Relaxed surfaces of AlTlF6 (R-3)

Miller indices refer to the conventional cell with roughly a = 5.0 Å, c = 13.8 Å. A slab's termination, or an adsorbate's site, needn't be the most stable one. Unless it was free, the lattice is the bulk crystal's, which may come from another functional.

A (01-12) slab (3 Al, 18 F and 3 Tl atoms), relaxed in r2SCAN+rVV10:
24
Lattice="5.031 0 0 0 5.4713 0 0 0 25.0773" pbc="T T F"
F 0.69 0.633 7.313
F 4.064 2.375 8.318
F 3.461 5.335 8.357
Al 4.963 0.825 8.804
Tl 2.438 3.595 8.981
F 1.35 1.84 9.447
F 0.693 4.726 9.454
F 4.273 1.039 10.494
F 3.307 3.802 10.951
F 1.74 0.081 11.989
F 1.075 3.07 11.959
Tl 0 1.268 12.539
Al 2.515 4.003 12.539
F 3.29 2.455 13.089
F 3.956 4.937 13.118
F 1.724 4.205 14.126
F 0.758 1.496 14.583
F 3.681 0.696 15.63
F 4.338 3.281 15.623
Tl 2.593 4.412 16.097
Al 0.068 1.711 16.274
F 1.57 2.672 16.721
F 0.967 0.161 16.76
F 4.341 1.902 17.765

A (11-20) slab (5 Al, 30 F and 5 Tl atoms), relaxed in r2SCAN+rVV10:
40
Lattice="5.4713 0 0 0.8452 7.3845 0 0 0 26.5108" pbc="T T F"
F 1.281 0.659 6.991
F 3.591 2.728 7.162
F 3.385 5.315 7.69
Tl 2.73 0.187 8.243
Al 3.088 3.722 8.422
F 1.451 4.21 8.89
F 5.326 6.93 9.196
F 2.721 2.151 9.344
F 4.127 4.19 9.763
F 5.569 1.642 10.025
F 2.324 6.855 9.953
Al 6.29 7.367 10.728
Tl 0.482 3.625 10.771
F 6.052 5.707 11.393
F 3.888 0.48 11.503
F 2.292 3.127 11.793
F 0.887 0.518 12.202
F 4.738 3.193 12.525
F 3.334 5.344 12.536
Tl 2.736 0 13.255
Al 3.158 3.692 13.255
F 2.983 2.041 13.975
F 1.579 4.192 13.986
F 5.43 6.866 14.308
F 4.025 4.258 14.717
F 2.428 6.905 15.008
F 0.265 1.677 15.118
Tl 5.834 3.76 15.74
Al 0.027 0.017 15.783
F 0.748 5.742 16.486
F 3.993 0.529 16.558
F 2.189 3.195 16.747
F 3.596 5.233 17.167
F 0.99 0.455 17.314
F 4.866 3.174 17.62
Al 3.228 3.662 18.088
Tl 3.587 7.198 18.268
F 2.932 2.069 18.821
F 2.725 4.656 19.349
F 5.035 6.726 19.52

A (10-10) slab (8 Al, 48 F and 8 Tl atoms), relaxed in r2SCAN+rVV10 with the first 26 atoms held:
64
Lattice="5.031 0 0 0 13.9099 0 0 0 24.9045" pbc="T T F"
Al 0 0 10.274
Tl 0 6.955 10.274
F 3.54 12.857 10.258
F 3.275 3.584 10.443
F 1.784 5.69 10.427
F 4.271 1.053 11.557
F 0.732 12.857 11.573
F 1.024 3.584 11.71
Al 2.515 4.637 11.726
F 4.007 5.69 11.742
Tl 2.515 11.592 11.726
F 0.76 8.22 11.895
F 4.299 10.326 11.879
F 3.247 3.584 13.025
F 1.756 5.69 13.009
Tl 0 2.318 13.178
F 3.54 8.22 13.162
Al 0 9.273 13.178
F 1.491 10.326 13.195
F 1.784 1.053 13.331
F 3.275 12.857 13.348
F 0.732 8.22 14.478
F 4.271 10.326 14.462
Al 2.515 0 14.631
F 4.007 1.053 14.647
Tl 2.515 6.955 14.631
F 4.687 11.833 5.83
F 0.7 5.067 6.209
F 1.637 1.384 7.305
F 3.555 3.627 7.399
Al 4.927 4.599 7.542
F 3.696 8.933 7.701
Tl 4.752 11.192 7.675
F 1.794 10.469 7.822
F 4.332 5.937 8.465
F 0.858 3.836 8.717
F 1.207 8.125 8.827
Tl 2.49 2.241 8.894
F 4.349 1.102 9.039
Al 2.552 9.305 8.981
F 0.626 12.809 8.973
F 3.898 10.547 9.437
F 3.291 8.175 10.187
F 1.664 10.17 10.305
F 1.491 0.991 10.375
F 1.025 12.919 14.53
F 0.852 3.74 14.6
F 4.255 5.735 14.717
F 3.649 3.363 15.468
F 1.889 1.1 15.931
Al 4.994 4.604 15.923
F 3.197 12.808 15.866
Tl 0.026 11.669 16.011
F 1.309 5.785 16.077
F 1.658 10.074 16.188
F 3.215 7.972 16.439
F 0.722 3.44 17.082
Tl 2.794 2.718 17.229
F 3.85 4.977 17.204
Al 2.62 9.311 17.362
F 3.991 10.283 17.506
F 0.878 12.526 17.599
F 1.816 8.843 18.696
F 2.86 2.077 19.074

A (10-14) slab (4 Al, 24 F and 4 Tl atoms), relaxed in r2SCAN+rVV10:
32
Lattice="5.031 0 0 0 7.4328 0 0 0 24.7226" pbc="T T F"
F 3.629 5.383 6.945
F 0.932 1.871 7.185
Tl 4.967 4.937 8.337
F 0.672 7.048 8.351
Al 0.062 1.3 8.485
F 4.227 2.88 8.626
F 3.565 0.584 9.096
F 1.698 4.364 9.362
F 0.869 1.599 10.021
F 3.911 5.303 10.253
Al 2.43 4.674 11.02
F 1.743 6.347 10.994
Tl 2.633 0.893 11.054
F 3.133 3.013 11.113
F 0.922 4.064 11.788
F 4.417 0.249 12.056
F 3.13 5.023 12.667
F 1.593 1.208 12.935
F 4.414 2.259 13.61
Al 0.085 0.598 13.703
Tl 4.913 4.379 13.669
F 0.772 6.358 13.729
F 3.635 7.401 14.469
F 1.647 3.672 14.702
F 0.818 0.908 15.361
F 3.982 4.688 15.626
F 3.32 2.392 16.097
Al 2.454 3.972 16.237
Tl 2.58 0.335 16.386
F 1.844 5.656 16.371
F 1.584 3.401 17.538
F 3.917 7.322 17.778

A (01-12) slab (5 Al, 30 F and 5 Tl atoms), relaxed in r2SCAN+rVV10 with the first 14 atoms held:
40
Lattice="5.031 0 0 0 5.4713 0 0 0 32.4619" pbc="T T F"
F 3.247 2.421 13.081
F 4.007 4.887 13.111
F 1.756 4.215 14.185
F 0.76 1.479 14.585
F 3.54 0.807 15.658
F 4.299 3.273 15.689
Al 0 1.69 16.231
Tl 2.515 4.426 16.231
F 0.732 0.108 16.773
F 1.491 2.574 16.804
F 4.271 1.901 17.877
F 3.275 4.638 18.277
F 1.784 0.959 19.381
F 1.024 3.965 19.351
F 0.674 0.639 7.334
F 4.035 2.376 8.331
F 3.439 5.334 8.367
Al 4.935 0.829 8.818
Tl 2.412 3.599 9.002
F 1.317 1.848 9.475
F 0.67 4.733 9.478
F 4.24 1.038 10.507
F 3.276 3.795 10.969
F 1.752 0.084 12.039
F 1.045 3.088 12.013
Tl 5.015 1.261 12.541
Al 2.515 3.999 12.579
Tl 0.016 2.12 19.921
Al 2.516 4.854 19.883
F 3.986 0.293 20.449
F 3.279 3.297 20.423
F 1.755 5.057 21.493
F 0.791 2.343 21.955
F 3.714 1.533 22.987
F 4.361 4.119 22.984
Tl 2.619 5.253 23.46
Al 0.096 2.552 23.644
F 0.996 1.005 24.131
F 1.592 3.519 24.095
F 4.357 2.742 25.128
